Relaxed point defects in LaVO3 (Pnma)

Each is one defect in a periodic cell, named by the atoms that it adds and removes. Nearby atoms may have rearranged, and its site needn't be the most stable one. Unless it was free, the lattice is the bulk crystal's, which may come from another functional.

One O vacancy (La16O47V16), relaxed in r2SCAN:
79
Lattice="10.9393 0 0 21.8787 0 -11.0808 -5.4697 7.9418 5.5404" pbc="T T T"
O 21.783 1.985 -8.673
O 27.318 1.985 -8.681
V 16.413 0.005 -8.297
V 21.874 0.006 -8.297
La 19.27 1.985 -8.269
La 24.762 1.985 -8.256
V 21.874 3.965 -8.297
V 27.352 3.966 -8.297
O 17.935 0.287 -7.068
O 23.401 0.332 -7.057
O 23.401 3.639 -7.057
O 17.935 3.684 -7.069
O 20.667 0.287 -6.753
O 20.667 3.683 -6.753
O 15.196 0.336 -6.747
O 26.136 3.635 -6.747
O 24.683 5.954 -5.959
O 19.205 5.978 -5.92
La 22.018 1.985 -5.552
La 16.545 1.985 -5.544
V 13.673 3.973 -5.523
V 19.143 3.983 -5.528
La 16.271 5.968 -5.506
La 21.736 5.961 -5.52
V 24.61 7.936 -5.534
O 13.6 1.985 -5.112
O 19.082 1.985 -5.141
O 12.152 4.3 -4.295
O 17.621 4.294 -4.303
O 23.088 7.608 -4.311
O 17.621 7.709 -4.303
O 14.887 4.295 -3.99
O 20.354 4.296 -3.992
O 14.885 7.605 -4
O 20.346 7.7 -3.985
O 10.863 1.985 -3.177
O 16.359 1.985 -3.168
V 5.474 -0.001 -2.759
V 10.935 0.003 -2.755
La 8.333 1.985 -2.758
V 10.935 3.968 -2.755
V 16.413 3.972 -2.759
La 13.534 5.954 -2.763
La 19.016 5.98 -2.788
La 13.811 1.985 -2.745
O 10.982 5.958 -2.356
O 16.488 5.961 -2.37
O 6.989 0.322 -1.525
O 12.453 0.345 -1.507
O 6.989 3.648 -1.525
O 12.453 3.626 -1.507
O 4.252 0.329 -1.213
O 9.714 0.319 -1.224
O 15.192 3.642 -1.213
O 9.714 3.651 -1.224
O 13.735 5.935 -0.379
O 8.274 5.959 -0.419
V 2.738 0.075 0.015
La 5.632 1.985 -0.008
La 11.023 1.985 -0.001
V 2.738 3.896 0.015
V 8.201 3.977 0.007
La 10.802 5.944 0.034
La 5.327 5.952 0.02
V 8.203 7.94 0.017
V 13.673 7.93 0.012
O 8.157 1.985 0.44
O 1.212 4.203 1.237
O 6.679 4.305 1.229
O 6.682 7.613 1.246
O 12.151 7.619 1.238
O 9.416 4.308 1.541
O 3.945 7.617 1.548
O 3.937 4.213 1.555
O 9.417 7.617 1.551
La 2.607 5.933 2.752
La 8.064 5.959 2.777
O 0.079 5.951 3.17
O 5.512 5.954 3.184
